Relaxed structures from a DFT study of cymene adsorbed on Ru(10-15)

They can include metastable forms and reference structures, such as a clean host or a free molecule. Learned potentials proposed many of the starting structures, and made any amorphous part.

A slab (C10H14Ru100), relaxed in rev-vdW-DF2 with the first 50 atoms held:
124
Lattice="14.2115 0 0 -6.4626 11.9131 0 0 0 25" pbc="T T F"
Ru 7.378 0.919 6
Ru 6.086 3.301 6
Ru 4.793 5.684 6
Ru 3.501 8.067 6
Ru 2.208 10.449 6
Ru 0.273 0.148 6.134
Ru -1.02 2.53 6.134
Ru -2.312 4.913 6.134
Ru -3.605 7.296 6.134
Ru -4.897 9.678 6.134
Ru 4.793 1.058 6.803
Ru 3.501 3.441 6.803
Ru 2.208 5.824 6.803
Ru 0.916 8.206 6.803
Ru -0.377 10.589 6.803
Ru 11.899 0.287 6.937
Ru 10.607 2.67 6.937
Ru 9.314 5.053 6.937
Ru 8.022 7.435 6.937
Ru 6.729 9.818 6.937
Ru 2.208 1.198 7.607
Ru 0.916 3.581 7.607
Ru -0.377 5.963 7.607
Ru -1.669 8.346 7.607
Ru -2.962 10.729 7.607
Ru 9.314 0.427 7.741
Ru 8.022 2.81 7.741
Ru 6.729 5.192 7.741
Ru 5.437 7.575 7.741
Ru 4.144 9.957 7.741
Ru -0.377 1.338 8.411
Ru -1.669 3.72 8.411
Ru -2.962 6.103 8.411
Ru -4.254 8.485 8.411
Ru -5.547 10.868 8.411
Ru 6.729 0.567 8.544
Ru 5.437 2.949 8.544
Ru 4.144 5.332 8.544
Ru 2.852 7.714 8.544
Ru 1.559 10.097 8.544
Ru 11.25 1.477 9.214
Ru 9.957 3.86 9.214
Ru 8.665 6.242 9.214
Ru 7.372 8.625 9.214
Ru 6.08 11.008 9.214
Ru 4.144 0.706 9.348
Ru 2.852 3.089 9.348
Ru 1.559 5.471 9.348
Ru 0.267 7.854 9.348
Ru -1.026 10.237 9.348
Ru 8.673 1.619 10.008
Ru 7.378 4.003 10.007
Ru 6.084 6.388 10.007
Ru 4.799 8.772 10.012
Ru 3.507 11.153 10.012
Ru 1.572 0.852 10.109
Ru 0.275 3.236 10.121
Ru -1.015 5.613 10.122
Ru -2.311 8.002 10.12
Ru -3.601 10.377 10.12
Ru 6.077 1.756 10.798
Ru 4.785 4.14 10.799
Ru 3.496 6.521 10.796
Ru 2.2 8.905 10.795
Ru 0.909 11.291 10.796
Ru 13.172 0.971 10.934
Ru 7.996 10.512 10.934
Ru 11.876 3.369 10.952
Ru 10.6 5.749 10.958
Ru 9.296 8.117 10.954
Ru 0.894 6.652 11.647
Ru -0.397 9.04 11.643
Ru 10.585 1.119 11.739
Ru 3.478 1.887 11.65
Ru 9.294 3.489 11.71
Ru 2.183 4.265 11.651
Ru 7.994 5.888 11.711
Ru 6.71 8.263 11.74
Ru -1.698 11.417 11.651
Ru 5.415 10.646 11.752
Ru 0.876 2.016 12.328
Ru -0.403 4.381 12.331
Ru -1.665 6.813 12.319
Ru -3.017 9.191 12.33
Ru -4.297 11.555 12.328
Ru 7.969 1.236 12.47
Ru 6.673 3.625 12.474
Ru 5.381 6.01 12.471
Ru 4.094 8.387 12.471
Ru 2.8 10.775 12.471
Ru 12.609 2.173 13.083
Ru 8.699 9.391 13.084
Ru 7.415 11.732 13.088
Ru 5.484 1.425 13.236
Ru 4.187 3.818 13.237
Ru 11.297 4.572 13.162
Ru 2.895 6.2 13.233
Ru 9.974 6.962 13.16
Ru 1.623 8.586 13.234
Ru 0.316 10.959 13.234
H -0.821 7.45 14.298
H 7.304 4.492 14.685
H 8.29 3.05 15.106
C 9.362 4.927 15.181
C 9.267 6.352 15.184
H -2.135 9.349 15.151
C 8.122 4.112 15.333
C 10.633 4.3 15.255
C -2.384 5.102 15.266
C -2.473 6.533 15.294
C -3.755 7.15 15.321
H 8.292 6.802 15.385
C -1.211 7.368 15.361
H 10.68 3.243 15.525
H -1.442 4.629 15.537
H -3.845 8.19 15.631
H 0.269 5.771 15.674
C -1.441 8.808 15.816
H -0.485 9.356 15.791
C -0.073 6.705 16.145
H 0.793 7.384 16.174
H 7.749 4.194 16.37
H -1.832 8.846 16.846
H -0.378 6.49 17.182

A slab (C10H14Ru100), relaxed in rev-vdW-DF2 with the first 50 atoms held:
124
Lattice="14.2115 0 0 -6.4626 11.9131 0 0 0 25" pbc="T T F"
Ru 7.378 0.919 6
Ru 6.086 3.301 6
Ru 4.793 5.684 6
Ru 3.501 8.067 6
Ru 2.208 10.449 6
Ru 0.273 0.148 6.134
Ru -1.02 2.53 6.134
Ru -2.312 4.913 6.134
Ru -3.605 7.296 6.134
Ru -4.897 9.678 6.134
Ru 4.793 1.058 6.803
Ru 3.501 3.441 6.803
Ru 2.208 5.824 6.803
Ru 0.916 8.206 6.803
Ru -0.377 10.589 6.803
Ru 11.899 0.287 6.937
Ru 10.607 2.67 6.937
Ru 9.314 5.053 6.937
Ru 8.022 7.435 6.937
Ru 6.729 9.818 6.937
Ru 2.208 1.198 7.607
Ru 0.916 3.581 7.607
Ru -0.377 5.963 7.607
Ru -1.669 8.346 7.607
Ru -2.962 10.729 7.607
Ru 9.314 0.427 7.741
Ru 8.022 2.81 7.741
Ru 6.729 5.192 7.741
Ru 5.437 7.575 7.741
Ru 4.144 9.957 7.741
Ru -0.377 1.338 8.411
Ru -1.669 3.72 8.411
Ru -2.962 6.103 8.411
Ru -4.254 8.485 8.411
Ru -5.547 10.868 8.411
Ru 6.729 0.567 8.544
Ru 5.437 2.949 8.544
Ru 4.144 5.332 8.544
Ru 2.852 7.714 8.544
Ru 1.559 10.097 8.544
Ru 11.25 1.477 9.214
Ru 9.957 3.86 9.214
Ru 8.665 6.242 9.214
Ru 7.372 8.625 9.214
Ru 6.08 11.008 9.214
Ru 4.144 0.706 9.348
Ru 2.852 3.089 9.348
Ru 1.559 5.471 9.348
Ru 0.267 7.854 9.348
Ru -1.026 10.237 9.348
Ru 8.669 1.617 10.005
Ru 7.377 4.006 10.01
Ru 6.09 6.388 10.012
Ru 4.796 8.768 10.011
Ru 3.503 11.151 10.011
Ru 1.568 0.851 10.123
Ru 0.276 3.23 10.127
Ru -1.016 5.616 10.122
Ru -2.305 7.999 10.121
Ru -3.6 10.383 10.114
Ru 6.082 1.756 10.797
Ru 4.79 4.139 10.797
Ru 3.494 6.523 10.797
Ru 2.203 8.908 10.797
Ru 0.91 11.29 10.798
Ru 11.894 3.363 10.924
Ru 10.594 5.74 10.94
Ru 9.293 8.127 10.943
Ru 8.008 10.504 10.932
Ru 13.175 0.993 10.958
Ru 3.477 1.883 11.649
Ru 2.185 4.266 11.65
Ru 0.89 6.654 11.649
Ru -0.4 9.039 11.647
Ru 10.587 1.103 11.723
Ru 9.276 3.498 11.713
Ru 8 5.88 11.735
Ru 6.703 8.266 11.745
Ru 5.413 10.645 11.728
Ru -1.694 11.417 11.651
Ru 0.914 2.007 12.331
Ru -0.375 4.422 12.323
Ru -1.711 6.823 12.325
Ru -3.003 9.171 12.33
Ru -4.292 11.537 12.33
Ru 7.968 1.237 12.473
Ru 6.676 3.622 12.473
Ru 5.385 6.004 12.473
Ru 4.091 8.389 12.474
Ru 2.801 10.774 12.472
Ru 11.28 4.594 13.126
Ru 9.989 6.992 13.09
Ru 8.715 9.341 13.084
Ru 7.416 11.707 13.098
Ru 5.487 1.436 13.237
Ru 12.603 2.218 13.167
Ru 4.188 3.816 13.235
Ru 2.9 6.196 13.236
Ru 1.609 8.577 13.235
Ru 0.318 10.963 13.237
H 9.409 2.984 14.844
C 10.477 3.207 14.917
C 11.394 2.086 15.02
C -1.002 3.665 15.046
H -6.265 11.608 14.995
H 0.062 3.904 15.126
C -1.931 4.786 15.104
H 10.956 1.096 15.174
C 10.877 4.537 15.247
H 6.099 11.537 15.247
H 1.359 1.844 15.334
C 12.782 2.324 15.328
H -1.523 5.776 15.322
H 8.884 5.354 15.415
H 10.193 6.597 15.397
C 9.911 5.572 15.744
C 7.068 11.818 15.69
C -0.599 1.359 16.165
C 0.865 1.778 16.319
H 7.269 11.105 16.506
H 0.968 2.746 16.829
H 9.916 5.628 16.847
H 1.41 1.027 16.911
H 13.147 1.395 17.172

A slab (C10H14Ru100), relaxed in rev-vdW-DF2 with the first 50 atoms held:
124
Lattice="14.2115 0 0 -6.4626 11.9131 0 0 0 25" pbc="T T F"
Ru 7.378 0.919 6
Ru 6.086 3.301 6
Ru 4.793 5.684 6
Ru 3.501 8.067 6
Ru 2.208 10.449 6
Ru 0.273 0.148 6.134
Ru -1.02 2.53 6.134
Ru -2.312 4.913 6.134
Ru -3.605 7.296 6.134
Ru -4.897 9.678 6.134
Ru 4.793 1.058 6.803
Ru 3.501 3.441 6.803
Ru 2.208 5.824 6.803
Ru 0.916 8.206 6.803
Ru -0.377 10.589 6.803
Ru 11.899 0.287 6.937
Ru 10.607 2.67 6.937
Ru 9.314 5.053 6.937
Ru 8.022 7.435 6.937
Ru 6.729 9.818 6.937
Ru 2.208 1.198 7.607
Ru 0.916 3.581 7.607
Ru -0.377 5.963 7.607
Ru -1.669 8.346 7.607
Ru -2.962 10.729 7.607
Ru 9.314 0.427 7.741
Ru 8.022 2.81 7.741
Ru 6.729 5.192 7.741
Ru 5.437 7.575 7.741
Ru 4.144 9.957 7.741
Ru -0.377 1.338 8.411
Ru -1.669 3.72 8.411
Ru -2.962 6.103 8.411
Ru -4.254 8.485 8.411
Ru -5.547 10.868 8.411
Ru 6.729 0.567 8.544
Ru 5.437 2.949 8.544
Ru 4.144 5.332 8.544
Ru 2.852 7.714 8.544
Ru 1.559 10.097 8.544
Ru 11.25 1.477 9.214
Ru 9.957 3.86 9.214
Ru 8.665 6.242 9.214
Ru 7.372 8.625 9.214
Ru 6.08 11.008 9.214
Ru 4.144 0.706 9.348
Ru 2.852 3.089 9.348
Ru 1.559 5.471 9.348
Ru 0.267 7.854 9.348
Ru -1.026 10.237 9.348
Ru 8.674 1.623 10.013
Ru 7.383 4.003 10.013
Ru 6.088 6.384 10.01
Ru 4.79 8.768 10.005
Ru 3.501 11.155 10.012
Ru 1.569 0.846 10.122
Ru 0.279 3.232 10.121
Ru -1.014 5.618 10.111
Ru -2.308 8 10.124
Ru -3.602 10.379 10.123
Ru 6.079 1.759 10.797
Ru 4.787 4.143 10.798
Ru 3.495 6.525 10.797
Ru 2.202 8.905 10.798
Ru 0.912 11.288 10.797
Ru 11.876 3.362 10.938
Ru 10.592 5.744 10.938
Ru 9.301 8.133 10.947
Ru 8.016 10.52 10.933
Ru 13.173 0.968 10.952
Ru 3.474 1.893 11.65
Ru 2.186 4.274 11.647
Ru -0.399 9.034 11.649
Ru -1.698 11.414 11.648
Ru 10.588 1.118 11.738
Ru 9.292 3.499 11.745
Ru 7.999 5.883 11.723
Ru 0.894 6.653 11.651
Ru 6.698 8.248 11.71
Ru 5.403 10.656 11.715
Ru 0.868 2.048 12.323
Ru -0.42 4.41 12.326
Ru -1.705 6.778 12.332
Ru -2.986 9.151 12.332
Ru -4.242 11.581 12.329
Ru 7.967 1.241 12.474
Ru 6.675 3.626 12.474
Ru 5.385 6.009 12.474
Ru 4.089 8.388 12.473
Ru 2.8 10.771 12.473
Ru 12.584 2.246 13.086
Ru 11.3 4.574 13.085
Ru 10.021 6.954 13.109
Ru 8.7 9.339 13.136
Ru 5.485 1.432 13.236
Ru 4.194 3.814 13.236
Ru 2.905 6.199 13.237
Ru 1.608 8.586 13.237
Ru 0.309 10.966 13.234
Ru 7.415 11.753 13.17
H 8.913 6.225 14.615
H 5.937 9.18 14.782
C 6.829 9.799 14.921
H 2.199 0.125 15.083
C 6.638 11.202 15.137
C -5.162 11.409 15.053
C 8.07 9.128 15.198
C -4.978 9.973 15.166
C 0.041 0.129 15.306
H 5.631 11.58 15.326
H 10.15 7.371 15.429
H 0.78 2.148 15.548
C 9.181 6.838 15.531
H 7.086 7.279 15.521
H -3.999 9.613 15.491
H -0.996 2.002 15.646
C -0.04 1.506 15.902
C 8.014 7.768 15.872
H 9.339 6.063 16.297
H 0.014 1.45 17.004
C 7.904 7.974 17.394
H 7.056 8.63 17.64
H 8.821 8.438 17.792
H 7.754 7.012 17.906

A slab (C10H14Ru100), relaxed in rev-vdW-DF2 with the first 50 atoms held:
124
Lattice="14.2115 0 0 -6.4626 11.9131 0 0 0 25" pbc="T T F"
Ru 7.378 0.919 6
Ru 6.086 3.301 6
Ru 4.793 5.684 6
Ru 3.501 8.067 6
Ru 2.208 10.449 6
Ru 0.273 0.148 6.134
Ru -1.02 2.53 6.134
Ru -2.312 4.913 6.134
Ru -3.605 7.296 6.134
Ru -4.897 9.678 6.134
Ru 4.793 1.058 6.803
Ru 3.501 3.441 6.803
Ru 2.208 5.824 6.803
Ru 0.916 8.206 6.803
Ru -0.377 10.589 6.803
Ru 11.899 0.287 6.937
Ru 10.607 2.67 6.937
Ru 9.314 5.053 6.937
Ru 8.022 7.435 6.937
Ru 6.729 9.818 6.937
Ru 2.208 1.198 7.607
Ru 0.916 3.581 7.607
Ru -0.377 5.963 7.607
Ru -1.669 8.346 7.607
Ru -2.962 10.729 7.607
Ru 9.314 0.427 7.741
Ru 8.022 2.81 7.741
Ru 6.729 5.192 7.741
Ru 5.437 7.575 7.741
Ru 4.144 9.957 7.741
Ru -0.377 1.338 8.411
Ru -1.669 3.72 8.411
Ru -2.962 6.103 8.411
Ru -4.254 8.485 8.411
Ru -5.547 10.868 8.411
Ru 6.729 0.567 8.544
Ru 5.437 2.949 8.544
Ru 4.144 5.332 8.544
Ru 2.852 7.714 8.544
Ru 1.559 10.097 8.544
Ru 11.25 1.477 9.214
Ru 9.957 3.86 9.214
Ru 8.665 6.242 9.214
Ru 7.372 8.625 9.214
Ru 6.08 11.008 9.214
Ru 4.144 0.706 9.348
Ru 2.852 3.089 9.348
Ru 1.559 5.471 9.348
Ru 0.267 7.854 9.348
Ru -1.026 10.237 9.348
Ru 8.675 1.619 10.012
Ru 7.376 4.002 10.006
Ru 6.085 6.388 10.009
Ru 4.794 8.772 10.012
Ru 3.504 11.152 10.013
Ru 1.572 0.85 10.111
Ru 0.279 3.235 10.121
Ru -1.018 5.616 10.122
Ru -2.31 7.997 10.123
Ru -3.599 10.38 10.124
Ru 6.079 1.758 10.798
Ru 4.789 4.14 10.798
Ru 3.497 6.522 10.798
Ru 2.202 8.905 10.797
Ru 0.91 11.291 10.797
Ru 13.171 0.974 10.936
Ru 10.606 5.748 10.933
Ru 9.301 8.126 10.946
Ru 8.004 10.51 10.941
Ru 11.872 3.369 10.951
Ru 2.19 4.268 11.646
Ru 0.895 6.647 11.65
Ru -0.406 9.034 11.648
Ru -1.694 11.419 11.65
Ru 10.588 1.117 11.737
Ru 3.479 1.887 11.651
Ru 9.293 3.484 11.716
Ru 7.98 5.885 11.711
Ru 6.707 8.263 11.719
Ru 5.415 10.646 11.745
Ru 0.88 2.011 12.326
Ru -0.395 4.378 12.321
Ru -1.65 6.812 12.332
Ru -3.012 9.191 12.332
Ru -4.301 11.556 12.333
Ru 7.969 1.243 12.473
Ru 6.674 3.623 12.473
Ru 5.387 6.005 12.475
Ru 4.092 8.387 12.474
Ru 2.798 10.77 12.474
Ru 12.619 2.177 13.083
Ru 9.99 6.965 13.129
Ru 8.706 9.373 13.112
Ru 7.409 11.746 13.086
Ru 5.49 1.431 13.237
Ru 4.196 3.82 13.238
Ru 11.316 4.573 13.171
Ru 2.898 6.2 13.235
Ru 1.607 8.58 13.236
Ru 0.314 10.958 13.234
H 7.422 8.7 14.511
H 8.45 4.606 14.806
C 9.425 5.084 14.938
C -2.304 6.251 15.031
H -1.316 6.729 15.036
C 10.553 4.241 15.187
C 9.443 6.506 15.177
C -3.462 7.109 15.171
C -2.358 4.84 15.288
H 10.395 3.186 15.423
H 7.338 6.588 15.415
H -0.229 4.494 15.45
H -3.299 8.137 15.498
C 8.015 8.618 15.473
H 8.966 9.194 15.451
H -1.224 3.031 15.662
C 8.214 7.137 15.81
C -1.175 4.116 15.866
H 7.367 9.128 16.201
H -1.147 4.247 16.963
C 8.272 6.924 17.333
H 8.396 5.858 17.575
H 7.346 7.279 17.809
H 9.119 7.474 17.773
